Relaxed structures: Fm-3m Co2MnGa(111) on Fm-3m Cu(111)

3 cells of Co2MnGa(111) on 7 of Cu(111), with [11-2] along [2-31]; the film is strained by −3.7% and −3.7% in the plane and +4.0% along its normal. The learned potential PET-MAD placed the film on the substrate, for up to three pairs of terminations. DFT then relaxed up to 6 Å on each side of the interface, with the rest of the substrate held and the rest of the film rigid, and the same atoms of each slab alone.

The interface (24 Co, 42 Cu, 12 Ga and 12 Mn atoms), relaxed in r2SCAN+rVV10:
90
Lattice="-1.262 6.5574 0 -5.0479 -4.3716 0 0 0 38.4" pbc="T T F"
Cu -5.047 -1.462 6.808
Cu -2.523 -1.462 6.808
Cu -3.785 0.724 6.808
Cu -1.261 0.724 6.808
Cu -5.047 2.91 6.808
Cu -2.523 2.91 6.808
Cu -1.261 5.095 6.808
Cu -5.048 -2.92 8.836
Cu -3.786 -0.734 8.836
Cu -1.262 -0.734 8.836
Cu -5.048 1.452 8.836
Cu -2.524 1.452 8.836
Cu -3.786 3.638 8.836
Cu -1.262 3.638 8.836
Cu -3.781 -2.184 10.868
Cu -5.043 0.002 10.868
Cu -2.519 0.002 10.868
Cu -6.305 2.188 10.868
Cu -3.781 2.188 10.868
Cu -1.257 2.188 10.868
Cu -2.519 4.374 10.868
Cu -5.069 -1.466 12.925
Cu -2.519 -1.45 12.931
Cu -3.787 0.728 12.891
Cu -1.246 0.717 12.921
Cu -5.049 2.934 12.924
Cu -2.535 2.917 12.932
Cu -1.261 5.089 12.932
Cu -3.816 -0.744 14.919
Cu -2.496 1.422 14.917
Cu -5.031 1.479 14.919
Cu -5.042 -2.925 15.025
Cu -1.212 -0.762 15.01
Cu -1.301 3.608 15.017
Cu -3.782 3.686 15.011
Cu -2.571 -0.075 16.891
Cu -5.066 0.073 16.9
Cu -3.693 2.163 16.889
Cu -3.82 -2.137 17.119
Cu -1.285 2.108 17.117
Cu -6.23 2.18 17.117
Cu -2.516 4.357 17.76
Co -5.45 -0.899 18.928
Co -1.556 0.066 18.926
Co -4.333 2.958 18.925
Mn -3.29 -1.397 19.624
Mn -5.849 1.336 19.622
Mn -2.204 2.186 19.627
Co -5.045 -2.933 20.335
Co -2.52 4.353 20.427
Co -3.782 0.709 20.483
Ga -5.469 -0.768 21.357
Ga -1.661 -0.01 21.357
Ga -4.221 2.909 21.356
Co -3.359 -1.468 22.154
Co -5.882 1.432 22.154
Co -2.11 2.168 22.156
Mn -5.046 -2.933 23
Mn -3.784 0.71 22.991
Mn -2.522 4.354 22.989
Co -5.466 -0.745 23.83
Co -1.683 -0.018 23.83
Co -4.204 2.895 23.83
Ga -3.365 -1.475 24.652
Ga -5.889 1.44 24.652
Ga -2.103 2.168 24.652
Co -5.047 -2.932 25.502
Co -3.785 0.711 25.502
Co -2.523 4.354 25.502
Mn -5.468 -0.746 26.352
Mn -1.682 -0.017 26.352
Mn -4.206 2.897 26.352
Co -3.365 -1.475 27.201
Co -5.889 1.44 27.201
Co -2.103 2.168 27.201
Ga -5.047 -2.932 28.051
Ga -3.785 0.711 28.051
Ga -2.523 4.354 28.051
Co -5.468 -0.746 28.901
Co -1.682 -0.017 28.901
Co -4.206 2.897 28.901
Mn -3.365 -1.475 29.751
Mn -5.889 1.44 29.751
Mn -2.103 2.168 29.751
Co -5.047 -2.932 30.601
Co -3.785 0.711 30.601
Co -2.523 4.354 30.601
Ga -5.468 -0.746 31.451
Ga -1.682 -0.017 31.451
Ga -4.206 2.897 31.451

The strained slab of Fm-3m Co2MnGa(111) alone (24 Co, 12 Ga and 12 Mn atoms), relaxed in r2SCAN+rVV10:
48
Lattice="-1.262 6.5574 0 -5.0479 -4.3716 0 0 0 25.92" pbc="T T F"
Co -5.465 -0.75 6.722
Co -1.68 -0.019 6.726
Co -4.203 2.893 6.723
Mn -3.363 -1.479 7.602
Mn -5.887 1.436 7.602
Mn -2.101 2.167 7.604
Co -5.047 -2.935 8.283
Co -3.783 0.708 8.282
Co -2.522 4.352 8.286
Ga -5.466 -0.749 9.208
Ga -1.682 -0.02 9.21
Ga -4.206 2.894 9.208
Co -3.364 -1.478 10.062
Co -5.888 1.437 10.062
Co -2.102 2.166 10.063
Mn -5.046 -2.935 10.868
Mn -3.784 0.708 10.868
Mn -2.522 4.351 10.869
Co -5.467 -0.749 11.72
Co -1.681 -0.02 11.721
Co -4.205 2.894 11.72
Ga -3.365 -1.477 12.535
Ga -5.889 1.437 12.535
Ga -2.103 2.166 12.535
Co -5.048 -2.934 13.385
Co -3.786 0.709 13.385
Co -2.524 4.352 13.385
Mn -5.468 -0.748 14.235
Mn -1.682 -0.02 14.235
Mn -4.206 2.894 14.235
Co -3.365 -1.477 15.085
Co -5.889 1.437 15.085
Co -2.103 2.166 15.085
Ga -5.048 -2.934 15.935
Ga -3.786 0.709 15.935
Ga -2.524 4.352 15.935
Co -5.468 -0.748 16.785
Co -1.682 -0.02 16.785
Co -4.206 2.894 16.785
Mn -3.365 -1.477 17.634
Mn -5.889 1.437 17.634
Mn -2.103 2.166 17.634
Co -5.048 -2.934 18.484
Co -3.786 0.709 18.484
Co -2.524 4.352 18.484
Ga -5.468 -0.748 19.334
Ga -1.682 -0.02 19.334
Ga -4.206 2.894 19.334

The interface (24 Co, 42 Cu, 12 Ga and 12 Mn atoms), relaxed in r2SCAN+rVV10:
90
Lattice="-1.262 6.5574 0 -5.0479 -4.3716 0 0 0 38.4" pbc="T T F"
Cu -5.047 -1.462 6.772
Cu -2.523 -1.462 6.772
Cu -3.785 0.724 6.772
Cu -1.261 0.724 6.772
Cu -5.047 2.91 6.772
Cu -2.523 2.91 6.772
Cu -1.261 5.095 6.772
Cu -5.048 -2.92 8.799
Cu -3.786 -0.734 8.799
Cu -1.262 -0.734 8.799
Cu -5.048 1.452 8.799
Cu -2.524 1.452 8.799
Cu -3.786 3.638 8.799
Cu -1.262 3.638 8.799
Cu -3.781 -2.184 10.832
Cu -5.043 0.002 10.832
Cu -2.519 0.002 10.832
Cu -6.305 2.188 10.832
Cu -3.781 2.188 10.832
Cu -1.257 2.188 10.832
Cu -2.519 4.374 10.832
Cu -5.048 -1.455 12.857
Cu -2.508 -1.468 12.89
Cu -3.795 0.731 12.891
Cu -1.28 0.722 12.889
Cu -5.042 2.924 12.891
Cu -2.52 2.907 12.892
Cu -1.26 5.119 12.891
Cu -5.072 -2.925 14.885
Cu -3.767 -0.749 14.887
Cu -1.252 3.664 14.89
Cu -1.263 -0.734 14.995
Cu -2.567 1.431 14.978
Cu -5.043 1.505 14.974
Cu -3.739 3.609 14.975
Cu -3.825 -2.235 16.851
Cu -4.978 -0.013 16.858
Cu -1.273 2.246 16.859
Cu -2.564 -0.047 17.069
Cu -0.018 0.061 17.058
Cu -2.457 4.358 17.07
Cu -3.788 2.191 17.683
Ga -2.826 -2.088 18.924
Ga -5.614 0.8 18.922
Ga -1.685 1.315 18.929
Co -4.565 -3.545 19.533
Co -2.072 3.547 19.546
Co -3.488 0.027 19.551
Mn -1.271 -0.718 20.455
Mn -3.797 2.197 20.501
Mn -5.059 -1.45 20.562
Co -2.939 -2.171 21.326
Co -5.491 0.751 21.324
Co -1.701 1.451 21.328
Ga -4.637 -3.627 22.155
Ga -3.384 0.009 22.158
Ga -2.111 3.65 22.158
Co -5.06 -1.447 23.022
Co -1.273 -0.718 23
Co -3.798 2.196 22.996
Mn -2.954 -2.175 23.838
Mn -5.484 0.743 23.837
Mn -1.698 1.465 23.839
Co -4.642 -3.631 24.653
Co -3.38 0.012 24.653
Co -2.118 3.655 24.653
Ga -5.062 -1.446 25.503
Ga -1.276 -0.717 25.503
Ga -3.8 2.197 25.503
Co -2.959 -2.174 26.352
Co -5.483 0.74 26.352
Co -1.697 1.469 26.352
Mn -4.642 -3.631 27.202
Mn -3.38 0.012 27.202
Mn -2.118 3.655 27.202
Co -5.062 -1.446 28.052
Co -1.276 -0.717 28.052
Co -3.8 2.197 28.052
Ga -2.959 -2.174 28.902
Ga -5.483 0.74 28.902
Ga -1.697 1.469 28.902
Co -4.642 -3.631 29.752
Co -3.38 0.012 29.752
Co -2.118 3.655 29.752
Mn -5.062 -1.446 30.602
Mn -1.276 -0.717 30.602
Mn -3.8 2.197 30.602
Co -2.959 -2.174 31.452
Co -5.483 0.74 31.452
Co -1.697 1.469 31.452

The strained slab of Fm-3m Co2MnGa(111) alone (24 Co, 12 Ga and 12 Mn atoms), relaxed in r2SCAN+rVV10:
48
Lattice="-1.262 6.5574 0 -5.0479 -4.3716 0 0 0 25.92" pbc="T T F"
Ga -2.967 -2.168 6.732
Ga -5.491 0.746 6.732
Ga -1.705 1.475 6.732
Co -4.652 -3.625 7.492
Co -3.39 0.018 7.492
Co -2.128 3.661 7.492
Mn -5.07 -1.44 8.374
Mn -1.284 -0.711 8.374
Mn -3.808 2.203 8.374
Co -2.967 -2.168 9.218
Co -5.491 0.746 9.218
Co -1.705 1.475 9.218
Ga -4.65 -3.625 10.052
Ga -3.388 0.018 10.052
Ga -2.126 3.661 10.052
Co -5.069 -1.44 10.875
Co -1.284 -0.711 10.875
Co -3.808 2.203 10.875
Mn -2.969 -2.168 11.728
Mn -5.493 0.747 11.728
Mn -1.707 1.475 11.728
Co -4.653 -3.624 12.535
Co -3.391 0.019 12.535
Co -2.129 3.662 12.535
Ga -5.073 -1.438 13.385
Ga -1.288 -0.71 13.385
Ga -3.812 2.205 13.385
Co -2.97 -2.167 14.235
Co -5.494 0.747 14.235
Co -1.708 1.476 14.235
Mn -4.653 -3.624 15.085
Mn -3.391 0.019 15.085
Mn -2.129 3.662 15.085
Co -5.073 -1.438 15.935
Co -1.288 -0.71 15.935
Co -3.812 2.205 15.935
Ga -2.97 -2.167 16.785
Ga -5.494 0.747 16.785
Ga -1.708 1.476 16.785
Co -4.653 -3.624 17.634
Co -3.391 0.019 17.634
Co -2.129 3.662 17.634
Mn -5.073 -1.438 18.484
Mn -1.288 -0.71 18.484
Mn -3.812 2.205 18.484
Co -2.97 -2.167 19.334
Co -5.494 0.747 19.334
Co -1.708 1.476 19.334
